Relaxed structures: F-43m BeTe(110) on Fm-3m CaO(100)

3 cells of BeTe(110) on 6 of CaO(100), with [1-1-2] along [011]; the film is strained by +4.0% and −1.9% in the plane and +0.0% along its normal. The learned potential PET-MAD placed the film on the substrate, for up to three pairs of terminations. DFT then relaxed up to 6 Å on each side of the interface, with the rest of the substrate held and the rest of the film rigid, and the same atoms of each slab alone.

The interface (30 Be, 48 Ca, 48 O and 30 Te atoms), relaxed in r2SCAN+rVV10:
156
Lattice="6.7783 0 0 0 10.1675 0 0 0 51.2" pbc="T T F"
Ca 1.696 1.692 6.728
Ca 5.085 1.692 6.728
Ca 1.696 5.081 6.728
Ca 5.085 5.081 6.728
Ca 1.696 8.47 6.728
Ca 5.085 8.47 6.728
O -0.001 3.386 6.758
O 3.389 3.386 6.758
O -0.001 6.775 6.758
O 3.389 6.775 6.758
O -0.001 10.165 6.758
O 3.389 10.165 6.758
O 1.694 1.694 9.103
O 5.083 1.694 9.103
Ca 0.001 3.388 9.093
Ca 3.39 3.388 9.093
O 1.694 5.084 9.103
O 5.083 5.084 9.103
Ca 0.001 6.777 9.093
Ca 3.39 6.777 9.093
O 1.694 8.473 9.103
O 5.083 8.473 9.103
Ca 0.001 10.166 9.093
Ca 3.39 10.166 9.093
O 0 0 11.485
O 3.389 0 11.485
Ca 1.695 1.695 11.485
Ca 5.084 1.695 11.485
O 0 3.389 11.485
O 3.389 3.389 11.485
Ca 1.695 5.084 11.485
Ca 5.084 5.084 11.485
O 0 6.778 11.485
O 3.389 6.778 11.485
Ca 1.695 8.473 11.485
Ca 5.084 8.473 11.485
Ca 0 0 13.882
Ca 3.389 0 13.882
O 1.695 1.695 13.882
O 5.084 1.695 13.882
Ca 0 3.389 13.882
Ca 3.389 3.389 13.882
O 1.695 5.084 13.882
O 5.084 5.084 13.882
Ca 0 6.778 13.882
Ca 3.389 6.778 13.882
O 1.695 8.473 13.882
O 5.084 8.473 13.882
O 0 0 16.278
O 3.389 0 16.278
Ca 1.695 1.695 16.278
Ca 5.084 1.695 16.278
O 0 3.389 16.278
O 3.389 3.389 16.278
Ca 1.695 5.084 16.278
Ca 5.084 5.084 16.278
O 0 6.778 16.278
O 3.389 6.778 16.278
Ca 1.695 8.473 16.278
Ca 5.084 8.473 16.278
Ca 0 0 18.675
Ca 3.389 0 18.675
O 1.695 1.695 18.675
O 5.084 1.695 18.675
Ca 0 3.389 18.675
Ca 3.389 3.389 18.675
O 1.695 5.084 18.675
O 5.084 5.084 18.675
Ca 0 6.778 18.675
Ca 3.389 6.778 18.675
O 1.695 8.473 18.675
O 5.084 8.473 18.675
O 0.013 0.009 21.043
Ca 5.088 5.083 20.986
Ca 5.079 8.478 21.045
O 3.374 0.002 21.061
Ca 1.692 1.698 21.061
Ca 5.09 1.702 21.078
O 3.423 3.429 21.088
O 6.745 3.423 21.111
Ca 1.682 5.084 21.084
O 3.414 6.751 21.095
O 6.744 6.752 21.089
Ca 1.688 8.483 21.062
O 1.725 1.7 23.338
O 1.669 5.148 23.32
O 5.093 8.47 23.273
Ca 6.759 0.006 23.422
O 5.071 1.723 23.36
O 1.677 8.472 23.386
Ca 3.357 3.325 23.468
Ca 0.028 6.84 23.503
Ca 3.31 6.869 23.484
Ca 3.405 10.164 23.466
Ca 0.085 3.323 23.617
O 5.091 5.029 24.213
Be 4.741 5.167 25.67
Te 2.522 4.092 26.429
Te 4.784 7.633 26.412
Te 0.355 0.745 26.518
Be 2.401 1.81 27.044
Be 0.089 8.594 27.003
Te 5.98 4.136 28.314
Te 3.819 0.69 28.539
Be 6.044 1.694 28.527
Be 1.472 4.92 28.485
Te 1.519 7.449 28.494
Be 3.783 8.336 28.512
Be 4.939 4.944 30.394
Te 0.389 0.726 30.48
Be 2.647 1.615 30.505
Te 2.645 4.107 30.468
Te 4.908 7.473 30.48
Be 0.384 8.381 30.49
Te 3.777 0.718 32.455
Be 6.047 1.592 32.457
Te 6.037 4.107 32.455
Be 1.528 4.982 32.457
Te 1.518 7.496 32.455
Be 3.788 8.371 32.457
Te 0.388 0.718 34.451
Be 2.658 1.592 34.452
Te 2.647 4.107 34.451
Be 4.918 4.982 34.452
Te 4.907 7.496 34.451
Be 0.399 8.371 34.452
Te 3.777 0.718 36.446
Be 6.047 1.592 36.447
Te 6.037 4.107 36.446
Be 1.528 4.982 36.447
Te 1.518 7.496 36.446
Be 3.788 8.371 36.447
Te 0.388 0.718 38.441
Be 2.658 1.592 38.443
Te 2.647 4.107 38.441
Be 4.918 4.982 38.443
Te 4.907 7.496 38.441
Be 0.399 8.371 38.443
Te 3.77 0.726 40.434
Be 6.038 1.606 40.41
Te 6.029 4.115 40.434
Be 1.52 4.995 40.41
Te 1.51 7.504 40.434
Be 3.779 8.384 40.41
Te 0.39 0.717 42.399
Te 2.65 4.106 42.399
Te 4.909 7.495 42.399
Be 2.667 1.59 42.476
Be 4.926 4.979 42.476
Be 0.407 8.368 42.476
Be 5.71 1.838 43.912
Be 1.191 5.227 43.912
Be 3.451 8.616 43.912
Te 3.684 0.761 44.543
Te 5.944 4.15 44.543
Te 1.425 7.539 44.543

The strained slab of F-43m BeTe(110) alone (30 Be and 30 Te atoms), relaxed in r2SCAN+rVV10:
60
Lattice="6.7783 0 0 0 10.1675 0 0 0 32" pbc="T T F"
Te 0.281 0.786 6.907
Te 2.538 4.175 6.906
Te 4.799 7.563 6.907
Be 2.307 1.864 7.535
Be 4.565 5.251 7.534
Be 0.046 8.642 7.534
Te 3.765 0.742 9.046
Be 6.04 1.615 8.973
Te 6.027 4.131 9.045
Be 1.524 5.005 8.974
Te 1.505 7.521 9.044
Be 3.781 8.394 8.973
Te 0.367 0.748 11.014
Be 2.638 1.628 11.037
Te 2.63 4.139 11.014
Be 4.899 5.017 11.037
Te 4.886 7.527 11.013
Be 0.378 8.405 11.037
Te 3.763 0.741 13.006
Be 6.033 1.616 13.008
Te 6.022 4.13 13.006
Be 1.514 5.005 13.008
Te 1.504 7.52 13.006
Be 3.774 8.394 13.008
Te 0.374 0.741 15.002
Be 2.644 1.616 15.003
Te 2.633 4.13 15.002
Be 4.904 5.005 15.003
Te 4.893 7.52 15.002
Be 0.385 8.394 15.003
Te 3.763 0.741 16.997
Be 6.033 1.616 16.998
Te 6.022 4.13 16.997
Be 1.514 5.005 16.998
Te 1.504 7.52 16.997
Be 3.774 8.394 16.998
Te 0.374 0.741 18.992
Be 2.644 1.616 18.994
Te 2.633 4.13 18.992
Be 4.904 5.005 18.994
Te 4.893 7.52 18.992
Be 0.385 8.394 18.994
Te 3.756 0.75 20.985
Be 6.024 1.629 20.96
Te 6.015 4.139 20.985
Be 1.506 5.019 20.96
Te 1.496 7.528 20.985
Be 3.765 8.408 20.96
Te 0.376 0.741 22.95
Be 2.652 1.614 23.027
Te 2.636 4.13 22.95
Be 4.912 5.003 23.027
Te 4.895 7.519 22.95
Be 0.393 8.392 23.027
Be 5.696 1.861 24.463
Be 1.177 5.25 24.463
Be 3.437 8.64 24.463
Te 3.67 0.784 25.094
Te 5.929 4.174 25.094
Te 1.411 7.563 25.094
